Relaxed structures: Pbam PbZrO3(100) on R-3m B6P(10-11)

1 cell of PbZrO3(100) on 4 of B6P(10-11), with [001] along [10-1-2]; the film is strained by +4.9% and +1.2% in the plane and −2.0% along its normal. The learned potential PET-MAD placed the film on the substrate, for up to three pairs of terminations. DFT then relaxed up to 6 Å on each side of the interface, with the rest of the substrate held and the rest of the film rigid, and the same atoms of each slab alone.

The strained slab of Pbam PbZrO3(100) alone (84 O, 28 Pb and 28 Zr atoms), relaxed in r2SCAN+rVV10:
140
Lattice="7.0609 4.905 0 -6.8146 9.8099 0 0 0 34.56" pbc="T T F"
O 1.118 3.12 6.909
O 4.721 5.455 6.893
Zr -0.534 1.947 7.365
Zr 2.991 4.391 7.365
Pb -0.356 12.919 7.588
Pb -0.544 5.646 7.668
O -1.446 3.212 8.437
O 2.041 5.631 8.438
O 0.212 0.647 8.595
O 3.853 3.178 8.602
O -2.555 5.858 8.742
O -0.039 7.604 8.741
O -0.833 11.058 8.726
O 1.553 12.713 8.728
Pb -1.99 7.728 9.927
Pb 1.142 10.755 9.872
Zr -2.384 4.328 10.088
O -0.279 5.262 10.069
Zr 1.337 6.913 10.086
O 2.948 8.155 10.057
Zr -5.597 9.339 10.073
Zr -2.237 11.674 10.073
O -3.738 10.245 10.201
Pb 4.714 5.633 10.316
Pb 1.007 3.436 10.38
O -0.692 13.389 10.363
O 2.338 5.441 11.25
O -1.361 2.872 11.254
O -2.931 5.694 11.548
O -5.166 7.846 11.539
O 0.247 7.899 11.549
O -0.988 10.742 11.537
O 0.605 0.758 11.638
O 3.636 2.859 11.644
Pb -0.433 13.024 12.623
O 4.862 5.4 12.692
O 0.995 3.434 12.825
Pb -4.036 10.673 12.751
Zr -3.972 6.836 12.907
Zr -0.456 9.278 12.909
Zr -0.565 1.932 12.989
Zr 2.949 4.374 12.987
O -2.413 8.337 13.077
Pb 3.061 7.998 13.204
O 1.486 10.263 13.222
Pb -0.522 5.631 13.252
O -1.721 3.145 14.184
O 2.204 5.878 14.179
O 0.393 0.783 14.39
O 3.684 3.08 14.396
O -2.796 5.848 14.395
O 0.056 7.825 14.392
O -4.948 7.798 14.592
O -1.016 10.531 14.591
Pb -2.202 8.038 15.529
O 2.838 8.313 15.557
Pb 1.272 10.582 15.572
O -0.323 5.333 15.698
Zr -5.687 9.295 15.793
Zr -2.172 11.736 15.791
Zr -2.277 4.391 15.87
Zr 1.241 6.832 15.871
O -3.732 10.24 15.961
Pb 1.204 3.131 16.13
Pb 4.686 5.665 16.089
O -0.571 13.22 16.107
O -1.534 2.891 17.067
O 2.392 5.617 17.064
O 0.613 0.943 17.27
O 3.469 2.919 17.277
O -3.013 5.684 17.277
O 0.28 7.977 17.275
O -5.127 8.045 17.475
O -1.198 10.776 17.476
O 4.892 5.361 18.439
Pb -3.932 10.532 18.411
Pb -0.348 12.894 18.458
O 0.995 3.434 18.59
Zr -3.972 6.836 18.673
Zr -0.456 9.278 18.674
Zr -0.565 1.932 18.755
Zr 2.949 4.374 18.753
O -2.413 8.337 18.842
Pb -0.522 5.631 19.017
Pb 3.061 7.998 18.97
O 1.486 10.263 18.987
O -1.721 3.145 19.949
O 2.204 5.878 19.944
O 0.393 0.783 20.155
O 3.684 3.08 20.161
O -2.796 5.848 20.16
O 0.056 7.825 20.157
O -4.948 7.798 20.358
O -1.016 10.531 20.357
Pb -2.202 8.038 21.294
O 2.838 8.313 21.323
Pb 1.272 10.582 21.337
O -0.323 5.333 21.463
Zr -2.277 4.391 21.635
Zr 1.241 6.832 21.636
Zr -5.687 9.295 21.558
Zr -2.172 11.736 21.557
O -3.732 10.24 21.726
Pb 1.204 3.131 21.896
Pb 4.686 5.665 21.855
O -0.571 13.22 21.872
O 0.478 1.004 22.929
O 3.455 3.058 22.941
O -1.697 2.939 22.978
O -2.981 5.747 23.001
O 2.403 5.769 22.965
O 0.216 7.96 23.004
O -5.083 8.199 23.28
O -1.342 10.787 23.271
O 4.996 5.215 24.113
Pb -3.75 10.248 24.153
Pb -0.403 12.967 24.201
O 0.996 3.432 24.353
Zr -0.509 1.964 24.475
Zr 2.891 4.33 24.469
Zr -4.074 6.75 24.459
O -2.462 8.409 24.492
Zr -0.343 9.344 24.455
O 1.398 10.391 24.488
Pb -0.723 5.919 24.662
Pb 3.17 7.859 24.758
O 2.763 5.879 25.822
O -2.697 6.039 25.805
O 5.147 7.509 25.838
O -0.166 7.808 25.809
O 0.23 0.701 25.964
O 3.856 3.248 25.985
O -4.805 8.007 26.108
O -1.258 10.478 26.096
Pb -2.192 8.019 26.864
Pb 4.635 5.678 27.027
Zr -5.734 9.268 27.174
Zr -2.191 11.724 27.173
O -3.833 10.548 27.613
O -0.409 13.142 27.663
